Relaxed point defects in In2HfO5 (Cmcm)

Each is one defect in a periodic cell, named by the atoms that it adds and removes. Nearby atoms may have rearranged, and its site needn't be the most stable one. Unless it was free, the lattice is the bulk crystal's, which may come from another functional.

One O vacancy (Hf10In20O49, charge +2), loosely relaxed in r2SCAN:
79
Lattice="0 0 -10.7404 0 10.7583 0 9.8886 5.3792 0" pbc="T T T"
In 1.97 6.895 -10.056
In 5.909 6.859 -10.071
In 3.978 12.241 -10.071
In 7.919 12.272 -10.056
In 9.887 6.891 -10.047
O 1.975 2.202 -9.902
O 3.939 7.577 -9.853
O 7.912 7.58 -9.901
O 5.95 12.954 -9.852
O 0 7.607 -9.814
O 5.966 4.881 -9.451
O 3.921 10.262 -9.451
O 2.029 4.91 -9.424
O 0.001 10.294 -9.441
O 7.858 10.288 -9.423
O 0 2.764 -8.103
O 3.961 2.765 -8.073
Hf 2.018 3.464 -8.078
Hf 5.938 3.461 -8.058
O 5.927 8.143 -8.073
Hf 3.952 8.842 -8.058
Hf 7.87 8.841 -8.077
O 1.963 8.176 -8.035
Hf 0.001 8.842 -8.048
O 7.927 13.553 -8.035
O 1.931 4.817 -6.63
O 5.897 4.861 -6.648
O 3.996 10.243 -6.649
O 7.961 10.194 -6.629
O 0 10.242 -6.459
O 1.982 2.147 -6.296
In 9.887 6.907 -6.283
O 0.001 7.492 -6.314
O 3.949 7.549 -6.259
O 7.904 7.525 -6.296
O 5.941 12.926 -6.26
In 2.003 6.806 -6.066
In 7.887 12.183 -6.065
In 5.919 6.843 -6.044
In 3.968 12.224 -6.047
In 1.972 3.848 -4.7
In 5.921 3.896 -4.702
In 0.002 8.998 -4.747
In 7.92 9.227 -4.699
In 3.972 9.279 -4.703
O 0.002 2.856 -4.48
O 3.95 3.18 -4.49
O 1.988 8.571 -4.487
O 5.942 8.56 -4.489
O 7.905 13.948 -4.487
O 1.901 5.852 -4.087
O 5.997 5.883 -4.079
O 7.991 11.23 -4.087
O 3.887 11.265 -4.08
O 1.985 2.694 -2.651
Hf 1.988 7.28 -2.685
Hf 5.917 7.307 -2.681
O 0.002 8.005 -2.723
O 3.946 7.96 -2.711
Hf 3.973 12.688 -2.682
Hf 7.904 12.657 -2.684
O 5.946 13.336 -2.71
O 7.906 8.072 -2.649
Hf 0.001 2.194 -2.468
O 0.001 0.528 -1.459
O 1.97 5.908 -1.26
O 5.942 5.895 -1.285
O 3.947 11.276 -1.285
O 7.928 11.285 -1.26
O 4 3.204 -0.893
O 1.953 8.595 -0.91
O 5.89 8.583 -0.893
O 7.937 13.972 -0.91
O 0.002 3.326 -0.841
In 5.964 3.911 -0.666
In 0 9.299 -0.681
In 3.927 9.293 -0.666
In 2.072 3.952 -0.626
In 7.82 9.33 -0.625

One O vacancy (Hf10In20O49, charge +1, atomic moments summing to 0.6 μB), loosely relaxed in r2SCAN:
79
Lattice="0 0 -10.7404 0 10.7583 0 9.8886 5.3792 0" pbc="T T T"
In 1.978 6.879 -10.066
In 5.926 6.854 -10.068
In 3.962 12.234 -10.068
In 7.911 12.257 -10.066
In 0 1.477 -10.045
O 1.967 2.195 -9.886
O 3.954 7.561 -9.851
O 7.922 7.573 -9.886
O 5.935 12.939 -9.851
O 0 7.568 -9.838
O 5.962 4.87 -9.451
O 3.927 10.25 -9.451
O 0 10.254 -9.483
O 2.012 4.889 -9.44
O 7.876 10.267 -9.44
O 0 2.76 -8.074
O 3.956 2.765 -8.067
Hf 5.941 3.446 -8.056
Hf 2.001 3.465 -8.062
O 1.97 8.148 -8.058
O 5.933 8.145 -8.067
Hf 0 8.823 -8.059
Hf 3.948 8.826 -8.056
Hf 7.888 8.844 -8.062
O 7.919 13.526 -8.058
O 5.917 4.857 -6.65
O 3.974 10.236 -6.65
O 1.925 4.852 -6.641
O 7.966 10.231 -6.641
O 0 10.286 -6.648
O 1.993 2.17 -6.274
O 3.94 7.542 -6.261
O 7.895 7.548 -6.273
O 0 7.597 -6.264
O 5.95 12.921 -6.261
In 0 1.52 -6.192
In 5.914 6.843 -6.043
In 1.958 6.851 -6.037
In 3.974 12.223 -6.044
In 7.932 12.229 -6.037
In 1.982 3.868 -4.704
In 5.941 3.888 -4.697
In 7.91 9.247 -4.703
In 0.001 9.332 -4.675
In 3.951 9.268 -4.697
O 0.002 2.967 -4.485
O 3.96 3.187 -4.486
O 1.972 8.566 -4.478
O 5.932 8.567 -4.484
O 7.919 13.944 -4.478
O 1.917 5.855 -4.08
O 5.964 5.88 -4.082
O 7.974 11.234 -4.081
O 3.922 11.261 -4.082
O 1.981 2.646 -2.671
Hf 1.968 7.293 -2.689
Hf 5.915 7.301 -2.684
O 0.001 7.984 -2.662
O 3.948 7.965 -2.697
O 7.91 8.024 -2.67
Hf 3.976 12.681 -2.684
Hf 7.923 12.672 -2.69
O 5.943 13.344 -2.697
Hf 0.001 2.098 -2.534
O 0.001 0.51 -1.401
O 1.974 5.894 -1.271
O 5.936 5.889 -1.283
O 3.954 11.269 -1.283
O 7.92 11.273 -1.271
O 3.981 3.198 -0.891
O 0.001 3.266 -0.893
O 1.973 8.583 -0.898
O 5.91 8.577 -0.893
O 7.918 13.962 -0.898
In 5.951 3.901 -0.669
In 0.002 9.271 -0.69
In 3.941 9.281 -0.669
In 2.039 3.93 -0.646
In 7.852 9.309 -0.646

One Hf vacancy (Hf9In20O50, charge -4), relaxed in r2SCAN:
79
Lattice="0 0 -10.7404 0 10.7583 0 9.8886 5.3792 0" pbc="T T T"
O 0.002 7.325 -10.303
In 0.001 1.421 -10.073
In 5.966 6.843 -10.075
In 3.925 12.224 -10.075
In 1.966 6.907 -9.998
In 7.927 12.287 -9.996
O 1.979 2.21 -9.865
O 4.018 7.578 -9.944
O 7.911 7.592 -9.866
O 5.874 12.957 -9.943
O 5.914 4.853 -9.457
O 3.976 10.233 -9.456
O 9.868 15.668 -9.475
O 2.033 4.87 -9.447
O 7.858 10.249 -9.446
O 3.949 2.703 -8.057
O 0.002 2.861 -8.056
Hf 5.928 3.402 -8.056
Hf 1.978 3.455 -8.056
O 2.228 7.827 -8.057
O 5.942 8.08 -8.056
Hf 3.965 8.782 -8.056
Hf 7.914 8.833 -8.056
O 7.666 13.206 -8.056
O 2.033 4.871 -6.666
O 5.918 4.853 -6.655
O 3.981 10.233 -6.655
O 7.86 10.248 -6.665
O 0.018 10.289 -6.636
O 1.98 2.214 -6.246
O 4.018 7.578 -6.167
O 7.912 7.589 -6.247
O 5.873 12.957 -6.168
In 1.965 6.908 -6.116
In 7.927 12.286 -6.115
In 0.002 1.422 -6.039
In 5.966 6.844 -6.037
In 3.925 12.224 -6.037
O 0.002 7.325 -5.808
In 0.003 9.267 -4.881
In 5.922 3.892 -4.684
In 1.97 3.952 -4.704
In 3.973 9.273 -4.685
In 7.925 9.329 -4.704
O 0.003 3.25 -4.497
O 3.927 3.231 -4.451
O 5.968 8.61 -4.452
O 2.012 8.637 -4.421
O 7.883 14.015 -4.423
O 2.106 5.917 -4.088
O 5.946 5.9 -4.081
O 3.942 11.28 -4.081
O 7.784 11.294 -4.089
O 9.885 5.892 -4.038
Hf 0.002 1.914 -2.685
O 1.967 2.628 -2.686
Hf 1.962 7.345 -2.686
Hf 5.955 7.336 -2.685
O 0.002 7.88 -2.686
O 4.003 8.02 -2.685
O 7.927 8.005 -2.685
Hf 3.938 12.715 -2.686
Hf 7.932 12.723 -2.686
O 5.89 13.398 -2.686
O 0.01 0.513 -1.334
O 2.107 5.916 -1.284
O 5.948 5.9 -1.291
O 3.945 11.28 -1.291
O 7.787 11.294 -1.284
O 7.882 14.015 -0.951
O 0.002 3.249 -0.874
O 3.927 3.231 -0.919
O 2.011 8.637 -0.949
O 5.967 8.611 -0.92
In 5.922 3.892 -0.687
In 1.969 3.951 -0.668
In 3.972 9.273 -0.687
In 7.924 9.33 -0.667
In 0.002 9.267 -0.49

One Hf vacancy (Hf9In20O50, charge -3, atomic moments summing to 0.9 μB), loosely relaxed in r2SCAN:
79
Lattice="0 0 -10.7404 0 10.7583 0 9.8886 5.3792 0" pbc="T T T"
O 0.008 7.382 -10.183
In 5.963 6.837 -10.076
In 3.935 12.221 -10.08
In 1.977 6.896 -9.992
In 9.883 6.879 -10.049
O 4.024 7.576 -9.955
In 7.927 12.286 -9.985
O 5.877 12.951 -9.951
O 1.97 2.18 -9.859
O 7.904 7.605 -9.88
O 2.03 4.852 -9.463
O 5.897 4.852 -9.46
O 3.937 10.235 -9.457
O 7.862 10.247 -9.449
O 9.552 15.749 -9.353
O 3.949 2.709 -8.061
O 0.001 2.845 -8.057
Hf 5.939 3.403 -8.057
Hf 1.996 3.463 -8.053
O 2.227 7.84 -8.062
O 5.943 8.086 -8.051
Hf 3.955 8.783 -8.055
Hf 7.895 8.842 -8.058
O 7.667 13.218 -8.05
O 0.323 10.372 -6.767
O 2.03 4.869 -6.663
O 5.96 4.854 -6.654
O 3.996 10.232 -6.651
O 7.859 10.229 -6.649
O 7.921 7.559 -6.251
O 1.988 2.228 -6.232
O 4.015 7.572 -6.159
O 5.867 12.955 -6.157
In 0.01 1.499 -6.063
In 1.965 6.907 -6.126
In 7.914 12.273 -6.12
In 5.956 6.84 -6.032
In 3.927 12.218 -6.036
O 9.883 12.759 -5.93
In 0.013 9.248 -4.965
In 5.925 3.89 -4.685
In 1.972 3.955 -4.692
In 3.972 9.267 -4.688
In 7.929 9.321 -4.686
O 0.005 3.217 -4.465
O 7.911 14.031 -4.456
O 3.925 3.237 -4.433
O 1.993 8.645 -4.442
O 5.976 8.603 -4.445
O 9.855 5.844 -4.12
O 2.062 5.929 -4.094
O 5.933 5.894 -4.078
O 3.942 11.273 -4.08
O 7.82 11.3 -4.092
Hf 0.003 1.844 -2.686
O 1.951 2.574 -2.687
Hf 5.944 7.325 -2.683
Hf 1.948 7.352 -2.684
O 0.003 7.877 -2.682
O 3.985 8.03 -2.684
O 7.944 7.951 -2.684
Hf 3.95 12.705 -2.687
Hf 7.947 12.73 -2.687
O 5.91 13.408 -2.688
O 0.037 0.465 -1.25
O 2.073 5.923 -1.28
O 5.95 5.892 -1.291
O 3.961 11.273 -1.293
O 7.83 11.307 -1.277
O 0 3.217 -0.906
O 3.917 3.224 -0.925
O 5.97 8.615 -0.937
O 1.986 8.653 -0.916
O 7.899 14.025 -0.931
In 1.965 3.944 -0.686
In 5.92 3.887 -0.683
In 3.971 9.27 -0.685
In 7.922 9.334 -0.678
In 9.882 14.623 -0.417

One In vacancy (Hf10In19O50, charge -3), loosely relaxed in r2SCAN:
79
Lattice="0 0 -10.7404 0 10.7583 0 9.8886 5.3792 0" pbc="T T T"
In 1.976 6.866 -10.072
In 5.968 6.873 -10.063
In 7.91 12.244 -10.072
In 3.918 12.253 -10.064
O 3.967 7.564 -9.871
O 5.918 12.943 -9.872
O 2.051 2.298 -9.832
O 7.834 7.676 -9.832
O 9.888 12.876 -9.844
O 5.889 4.865 -9.453
O 3.995 10.246 -9.452
O 1.918 4.91 -9.414
O 7.965 10.289 -9.413
O 9.884 15.574 -9.369
Hf 1.941 3.405 -8.087
Hf 5.936 3.442 -8.054
O 1.995 8.113 -8.053
Hf 3.951 8.822 -8.053
Hf 7.945 8.782 -8.087
O 7.892 13.489 -8.053
Hf 9.887 14.203 -8.078
O 4.003 2.737 -8.004
O 5.883 8.115 -8.002
O 9.887 8.348 -7.792
O 5.955 4.859 -6.651
O 2.128 4.847 -6.639
O -0.001 10.195 -6.632
O 3.935 10.238 -6.65
O 7.76 10.224 -6.639
O 2.013 2.137 -6.27
O 7.873 7.515 -6.269
O 3.929 7.555 -6.233
O 5.956 12.934 -6.234
O 9.887 12.876 -6.21
In 9.887 6.849 -6.11
In 3.977 12.237 -6.05
In 1.969 6.821 -6.032
In 5.908 6.857 -6.048
In 7.916 12.199 -6.033
In 1.981 3.868 -4.708
In 5.95 3.893 -4.691
In 7.907 9.246 -4.707
In -0.001 9.296 -4.68
In 3.937 9.272 -4.69
O 0 3.21 -4.551
O 3.98 3.198 -4.483
O 1.972 8.578 -4.46
O 5.907 8.577 -4.482
O 7.915 13.957 -4.46
O 0 0.552 -4.196
O 1.977 5.87 -4.067
O 5.863 5.882 -4.089
O 7.909 11.249 -4.067
O 4.021 11.262 -4.09
O 2.019 2.544 -2.763
O 7.868 7.922 -2.763
Hf 1.958 7.286 -2.657
Hf 5.926 7.312 -2.683
Hf 9.888 7.308 -2.681
O -0.001 7.904 -2.713
O 3.935 8.014 -2.676
Hf 3.959 12.692 -2.684
Hf 7.929 12.664 -2.656
O 5.951 13.392 -2.677
O 9.887 5.824 -1.52
O 2.087 5.882 -1.262
O 5.93 5.892 -1.282
O 9.887 8.905 -1.299
O 3.955 11.272 -1.283
O 7.799 11.26 -1.263
O 3.947 3.236 -0.941
O 1.949 8.599 -0.878
O 5.938 8.615 -0.94
O 7.938 13.976 -0.877
In 5.936 3.897 -0.679
In 3.951 9.277 -0.678
In 1.911 3.853 -0.611
In 7.974 9.231 -0.61
In 9.887 14.838 -0.533

One In vacancy (Hf10In19O50, charge -2, atomic moments summing to 0.9 μB), loosely relaxed in r2SCAN:
79
Lattice="0 0 -10.7404 0 10.7583 0 9.8886 5.3792 0" pbc="T T T"
In 1.976 6.863 -10.057
In 5.959 6.87 -10.057
In 3.927 12.248 -10.059
In 7.908 12.241 -10.058
O 3.964 7.563 -9.865
O 5.922 12.942 -9.865
O 2.054 2.286 -9.836
O 7.832 7.665 -9.836
O 9.886 12.884 -9.83
O 5.876 4.865 -9.453
O 4.008 10.245 -9.452
O 1.926 4.907 -9.404
O 7.957 10.286 -9.404
O 9.885 15.592 -9.444
Hf 1.941 3.396 -8.089
Hf 5.93 3.446 -8.052
O 1.983 8.144 -8.057
Hf 3.956 8.825 -8.051
Hf 7.944 8.774 -8.09
O 7.903 13.522 -8.059
Hf 9.887 14.248 -8.095
O 3.994 2.735 -7.99
O 5.891 8.113 -7.989
O 9.887 8.322 -7.788
O 2.111 4.848 -6.648
O 5.957 4.861 -6.649
O 3.934 10.241 -6.648
O 7.777 10.226 -6.648
O 9.887 15.612 -6.605
O 2.005 2.137 -6.237
O 7.879 7.516 -6.237
O 3.921 7.553 -6.238
O 5.965 12.932 -6.239
O 9.887 12.906 -6.24
In 9.886 6.867 -6.103
In 1.963 6.826 -6.047
In 5.9 6.856 -6.048
In 3.985 12.236 -6.05
In 7.923 12.204 -6.05
In 2.012 3.882 -4.729
In 5.958 3.895 -4.695
In 0.001 9.249 -4.683
In 3.928 9.274 -4.693
In 7.875 9.261 -4.73
O -0.001 3.193 -4.547
O 3.995 3.197 -4.482
O 1.969 8.571 -4.459
O 5.893 8.576 -4.48
O 7.919 13.95 -4.461
O 1.95 5.868 -4.075
O 5.887 5.885 -4.085
O 9.886 5.885 -4.069
O 7.936 11.249 -4.077
O 3.997 11.265 -4.086
O 2.013 2.599 -2.763
O 7.873 7.979 -2.762
Hf 1.96 7.275 -2.659
Hf 5.92 7.318 -2.682
Hf 9.887 7.468 -2.722
O 3.931 7.989 -2.674
Hf 3.967 12.698 -2.683
Hf 7.926 12.653 -2.659
O 9.887 13.311 -2.692
O 5.956 13.368 -2.675
O -0.001 0.343 -1.727
O 2.039 5.873 -1.258
O 5.955 5.896 -1.283
O 3.932 11.275 -1.284
O 7.848 11.252 -1.259
O -0.001 3.424 -1.194
O 3.956 3.237 -0.942
O 1.957 8.592 -0.881
O 5.931 8.616 -0.942
O 7.93 13.97 -0.881
In 5.935 3.901 -0.673
In 3.952 9.281 -0.672
In 1.941 3.861 -0.588
In 7.946 9.24 -0.587
In 9.887 14.74 -0.557

One interstitial O atom (Hf10In20O51, charge -2), loosely relaxed in r2SCAN:
81
Lattice="0 0 -10.7404 0 10.7583 0 9.8886 5.3792 0" pbc="T T T"
In 1.993 6.74 -10.052
In 9.878 6.778 -10.06
In 3.992 12.154 -10.059
In 5.911 6.87 -10.006
In 7.962 12.25 -10.003
O 1.992 2.068 -9.875
O 0.057 7.582 -9.877
O 3.929 7.581 -9.887
O 7.918 7.554 -9.89
O 5.95 12.932 -9.89
O 1.996 4.73 -9.468
O 4.339 10.19 -9.527
O 9.538 15.573 -9.527
O 5.887 4.851 -9.446
O 7.986 10.23 -9.446
O 0.002 2.666 -8.061
O 3.978 2.663 -8.057
Hf 1.99 3.324 -8.059
Hf 5.976 3.407 -8.06
O 1.996 7.577 -8.057
O 5.974 8.047 -8.059
Hf 7.891 8.789 -8.061
Hf 0.315 8.948 -8.064
Hf 3.678 8.945 -8.062
O 1.995 10.03 -8.089
O 7.888 13.421 -8.06
O 5.888 4.849 -6.674
O 7.979 10.23 -6.674
O 1.988 4.728 -6.65
O 4.314 10.194 -6.591
O 9.562 15.575 -6.594
O 1.99 2.068 -6.241
O 0.058 7.585 -6.241
O 3.928 7.581 -6.234
O 7.917 7.554 -6.23
O 5.952 12.932 -6.228
In 1.993 6.738 -6.065
In 9.877 6.782 -6.055
In 5.909 6.867 -6.114
In 3.992 12.16 -6.057
In 7.964 12.25 -6.118
In 1.991 3.827 -4.696
In 5.943 3.879 -4.727
In 3.99 9.227 -4.695
In 7.931 9.26 -4.729
In 9.886 14.61 -4.698
O 0.013 3.16 -4.481
O 3.97 3.158 -4.482
O 1.992 8.56 -4.437
O 5.971 8.556 -4.44
O 7.906 13.933 -4.445
O 0.076 0.467 -4.075
O 1.992 5.837 -4.09
O 5.942 5.867 -4.115
O 3.909 11.223 -4.074
O 7.938 11.248 -4.117
Hf 0.02 1.888 -2.688
O 1.992 2.607 -2.69
Hf 1.993 7.279 -2.687
Hf 5.968 7.265 -2.689
O 0.005 7.93 -2.689
O 3.981 7.926 -2.688
O 7.947 7.925 -2.688
Hf 3.964 12.647 -2.688
Hf 7.907 12.644 -2.69
O 5.928 13.305 -2.693
O 0.081 0.466 -1.303
O 1.987 5.834 -1.285
O 5.941 5.865 -1.263
O 3.899 11.224 -1.302
O 7.934 11.247 -1.264
O 0.014 3.159 -0.895
O 3.971 3.159 -0.897
O 1.992 8.56 -0.937
O 5.971 8.556 -0.941
O 7.905 13.932 -0.936
In 1.992 3.824 -0.68
In 5.943 3.877 -0.65
In 3.99 9.228 -0.682
In 7.931 9.26 -0.651
In 9.885 14.61 -0.679

One interstitial O atom (Hf10In20O51, charge -1, atomic moments summing to 0.8 μB), loosely relaxed in r2SCAN:
81
Lattice="0 0 -10.7404 0 10.7583 0 9.8886 5.3792 0" pbc="T T T"
In 1.992 6.745 -10.071
In 9.88 6.801 -10.065
In 3.992 12.179 -10.064
In 5.916 6.853 -10.03
In 7.956 12.233 -10.029
O 1.992 2.085 -9.873
O 7.912 7.54 -9.869
O 0.048 7.557 -9.877
O 3.935 7.555 -9.879
O 5.96 12.918 -9.868
O 1.99 4.752 -9.467
O 4.195 10.189 -9.516
O 9.681 15.57 -9.516
O 5.914 4.845 -9.449
O 7.957 10.224 -9.449
O 0.002 2.682 -8.059
O 3.981 2.682 -8.059
Hf 1.991 3.346 -8.059
Hf 5.985 3.411 -8.06
O 1.992 7.689 -8.059
O 5.933 8.087 -8.06
Hf 7.887 8.791 -8.06
Hf 0.208 8.862 -8.06
Hf 3.776 8.862 -8.061
O 1.99 10.129 -8.07
O 7.939 13.467 -8.06
O 1.99 4.752 -6.651
O 5.917 4.844 -6.669
O 7.956 10.224 -6.67
O 4.181 10.191 -6.604
O 9.689 15.57 -6.604
O 5.959 12.917 -6.251
O 1.991 2.086 -6.245
O 7.912 7.54 -6.25
O 0.047 7.557 -6.243
O 3.935 7.556 -6.241
In 9.88 6.802 -6.052
In 5.916 6.853 -6.091
In 3.991 12.181 -6.053
In 7.956 12.234 -6.091
In 1.991 6.746 -6.048
In 1.992 3.826 -4.696
In 5.948 3.873 -4.719
In 0.003 9.228 -4.682
In 3.983 9.228 -4.682
In 7.926 9.254 -4.719
O 0.009 3.157 -4.487
O 3.975 3.156 -4.488
O 1.993 8.546 -4.454
O 5.962 8.549 -4.459
O 7.913 13.928 -4.459
O 0.053 0.467 -4.079
O 1.992 5.83 -4.087
O 5.94 5.86 -4.107
O 3.932 11.225 -4.079
O 7.935 11.241 -4.107
Hf 0.015 1.889 -2.689
O 1.992 2.597 -2.689
Hf 1.993 7.267 -2.689
Hf 5.965 7.262 -2.69
O 0.008 7.935 -2.688
O 3.978 7.936 -2.689
O 7.938 7.936 -2.689
Hf 3.97 12.647 -2.689
Hf 7.909 12.641 -2.689
O 5.936 13.315 -2.689
O 0.055 0.468 -1.299
O 1.993 5.829 -1.292
O 5.942 5.86 -1.273
O 3.928 11.225 -1.299
O 7.934 11.241 -1.272
O 0.01 3.157 -0.891
O 3.976 3.155 -0.89
O 1.993 8.546 -0.924
O 5.962 8.549 -0.921
O 7.912 13.928 -0.92
In 1.993 3.825 -0.68
In 5.948 3.874 -0.659
In 0.002 9.229 -0.697
In 3.984 9.228 -0.696
In 7.927 9.254 -0.659

One interstitial Hf atom (Hf11In20O50, charge +4), loosely relaxed in r2SCAN:
81
Lattice="0 0 -10.7404 0 10.7583 0 9.8886 5.3792 0" pbc="T T T"
In 1.968 6.821 -10.133
In 5.955 6.838 -10.112
In 9.824 6.905 -10.119
In 7.871 12.215 -10.111
In 4.003 12.285 -10.12
O 7.904 7.571 -9.866
O 5.923 12.951 -9.866
O 0.007 7.532 -9.804
O 3.93 7.53 -9.804
O 1.969 4.762 -9.562
O 5.946 4.876 -9.476
O 7.882 10.254 -9.475
O 1.97 1.683 -9.428
O 0.31 10.268 -9.335
O 3.632 10.267 -9.334
O 3.943 2.816 -8.058
Hf 1.97 3.488 -8.059
Hf 5.894 3.491 -8.059
O 5.989 8.123 -8.059
O 9.887 8.193 -8.059
O 1.97 8.472 -8.057
Hf 4.065 8.642 -8.059
Hf 7.936 8.869 -8.058
Hf 1.97 10.813 -8.058
O 7.839 13.504 -8.06
Hf 9.762 14.024 -8.059
O 0.308 10.267 -6.782
O 3.632 10.266 -6.782
O 1.969 1.683 -6.689
O 1.97 4.762 -6.555
O 5.952 4.875 -6.641
O 7.883 10.254 -6.641
O 0.006 7.532 -6.315
O 3.931 7.529 -6.315
O 7.904 7.572 -6.25
O 5.923 12.951 -6.251
In 1.969 6.822 -5.988
In 5.955 6.837 -6.005
In 9.824 6.906 -5.998
In 7.871 12.215 -6.006
In 4.003 12.285 -5.998
In 5.924 3.908 -4.687
In 0.004 9.27 -4.698
In 3.937 9.27 -4.697
In 7.906 9.286 -4.687
O 0.047 3.169 -4.512
O 3.894 3.169 -4.512
In 1.97 3.981 -4.524
O 1.971 8.578 -4.53
O 5.907 8.576 -4.529
O 7.922 13.953 -4.529
O 1.967 5.949 -4.051
O 5.879 5.89 -4.067
O 9.847 5.873 -4.122
O 3.984 11.252 -4.123
O 7.946 11.269 -4.068
O 1.971 2.594 -2.688
Hf 5.909 7.319 -2.688
Hf 9.858 7.263 -2.688
Hf 1.97 7.402 -2.689
O 7.916 8.012 -2.688
O 3.944 8.067 -2.689
Hf 3.973 12.642 -2.688
Hf 7.921 12.698 -2.688
O 5.915 13.39 -2.689
O 9.885 13.447 -2.688
O 1.972 5.948 -1.329
O 5.881 5.889 -1.309
O 9.847 5.872 -1.254
O 3.983 11.252 -1.254
O 7.951 11.269 -1.308
O 0.046 3.169 -0.865
O 3.894 3.17 -0.865
In 1.97 3.981 -0.853
O 1.97 8.578 -0.849
O 5.907 8.576 -0.847
O 7.922 13.953 -0.847
In 5.923 3.908 -0.689
In 0.004 9.269 -0.68
In 3.937 9.27 -0.68
In 7.906 9.287 -0.688

One interstitial In atom (Hf10In21O50, charge +3), loosely relaxed in r2SCAN:
81
Lattice="0 0 -10.7404 0 10.7583 0 9.8886 5.3792 0" pbc="T T T"
In 1.913 6.906 -10.122
In 5.977 6.907 -10.12
In 9.848 6.866 -10.117
In 3.945 12.236 -10.093
In 7.931 12.245 -10.113
O 1.953 2.19 -9.852
O 7.9 7.587 -9.863
O 5.937 12.948 -9.851
O 9.88 12.965 -9.86
O 3.944 7.211 -9.534
O 3.944 10.187 -9.548
O 7.911 10.276 -9.474
O 9.864 15.656 -9.475
O 2.251 4.889 -9.363
O 5.64 4.887 -9.363
O 3.944 2.709 -8.061
Hf 1.895 3.287 -8.061
Hf 5.995 3.283 -8.06
In 3.944 5.553 -8.061
O 1.967 8.209 -8.06
O 5.924 8.202 -8.061
O 9.845 8.163 -8.061
Hf 0.009 8.884 -8.06
Hf 3.946 8.893 -8.061
Hf 7.88 8.882 -8.062
O 7.933 13.54 -8.06
O 2.249 4.887 -6.756
O 5.638 4.886 -6.759
O 3.943 7.21 -6.589
O 3.946 10.185 -6.571
O 7.917 10.274 -6.646
O 9.864 15.655 -6.645
O 1.953 2.19 -6.27
O 7.9 7.589 -6.257
O 5.937 12.946 -6.27
O 9.879 12.966 -6.259
In 1.913 6.907 -6
In 5.976 6.906 -6.004
In 9.847 6.865 -6.005
In 3.946 12.235 -6.028
In 7.93 12.243 -6.007
In 1.977 3.906 -4.696
In 5.916 3.906 -4.698
In 7.891 9.311 -4.689
In 9.886 14.689 -4.69
In 3.945 9.37 -4.565
O 3.946 3.219 -4.518
O 2.014 8.573 -4.511
O 5.876 8.572 -4.51
O 9.882 8.607 -4.508
O 7.897 13.985 -4.508
O 0.02 0.534 -4.07
O 1.923 5.891 -4.112
O 5.966 5.891 -4.113
O 3.941 11.342 -4.068
O 7.869 11.293 -4.071
O 1.968 2.692 -2.689
Hf 1.948 7.29 -2.689
Hf 5.941 7.29 -2.689
Hf 9.885 7.347 -2.689
O 0.009 8.036 -2.69
O 3.945 7.995 -2.69
O 7.881 8.035 -2.69
Hf 7.894 12.726 -2.689
Hf 3.945 12.777 -2.689
O 5.922 13.449 -2.69
O 0.024 0.533 -1.311
O 1.923 5.89 -1.269
O 5.966 5.889 -1.268
O 3.945 11.341 -1.313
O 7.874 11.292 -1.309
O 3.945 3.22 -0.862
O 2.014 8.574 -0.871
O 5.876 8.573 -0.87
O 9.881 8.608 -0.873
O 7.898 13.986 -0.872
In 3.945 9.37 -0.811
In 1.975 3.906 -0.685
In 5.916 3.905 -0.681
In 7.891 9.31 -0.689
In 9.887 14.69 -0.69

One interstitial In atom (Hf10In21O50, charge +1), loosely relaxed in r2SCAN:
81
Lattice="0 0 -10.7404 0 10.7583 0 9.8886 5.3792 0" pbc="T T T"
In 9.872 6.883 -10.155
In 3.971 12.263 -10.155
In 5.962 6.836 -10.127
In 1.976 6.869 -10.119
In 7.879 12.211 -10.129
O 1.977 2.228 -9.969
O 3.97 7.53 -9.868
O 7.923 7.56 -9.896
O 5.921 12.94 -9.9
O 9.869 12.908 -9.868
O 1.977 4.89 -9.5
O 5.95 4.861 -9.497
O 3.976 10.225 -9.47
O 7.895 10.237 -9.498
O 9.871 15.602 -9.469
O 0.016 2.801 -8.086
O 3.939 2.8 -8.091
Hf 1.977 3.504 -8.092
Hf 5.902 3.454 -8.093
O 5.987 8.081 -8.094
O 1.975 8.227 -8.095
Hf 4.061 8.707 -8.096
Hf 7.941 8.833 -8.092
In 1.979 10.948 -8.082
O 7.854 13.458 -8.093
Hf 9.779 14.083 -8.097
O 1.978 4.885 -6.676
O 5.96 4.857 -6.684
O 0.032 10.225 -6.714
O 3.929 10.225 -6.712
O 7.885 10.236 -6.683
O 3.97 7.532 -6.319
O 7.917 7.558 -6.288
O 5.924 12.938 -6.289
O 9.871 12.912 -6.317
O 1.977 2.211 -6.22
In 5.958 6.833 -6.055
In 1.976 6.869 -6.064
In 7.882 12.212 -6.055
In 9.864 6.887 -6.027
In 3.978 12.266 -6.027
In 1.978 3.919 -4.701
In 5.946 3.898 -4.72
In 3.961 9.275 -4.72
In 7.9 9.278 -4.72
In 9.885 14.652 -4.72
O 3.966 3.217 -4.495
O 1.979 8.583 -4.541
O 5.927 8.564 -4.529
O 9.879 8.595 -4.494
O 7.918 13.943 -4.53
O 1.979 5.907 -4.114
O 5.936 5.882 -4.111
O 9.862 5.884 -4.121
O 3.979 11.264 -4.121
O 7.909 11.261 -4.111
O 1.978 2.611 -2.729
Hf 1.978 7.319 -2.72
Hf 5.931 7.304 -2.72
Hf 9.884 7.316 -2.721
O 0.006 8.011 -2.719
O 3.95 8.013 -2.72
O 7.899 7.988 -2.72
Hf 3.96 12.697 -2.722
Hf 7.914 12.683 -2.72
O 5.946 13.368 -2.723
O 0.003 0.505 -1.323
O 1.979 5.905 -1.327
O 5.946 5.882 -1.33
O 3.95 11.265 -1.324
O 7.898 11.261 -1.332
O 3.967 3.219 -0.955
O 9.878 8.597 -0.955
O 1.978 8.583 -0.893
O 5.928 8.567 -0.916
O 7.918 13.945 -0.916
In 1.978 3.92 -0.738
In 5.944 3.899 -0.719
In 3.963 9.276 -0.717
In 7.901 9.277 -0.721
In 9.883 14.653 -0.719
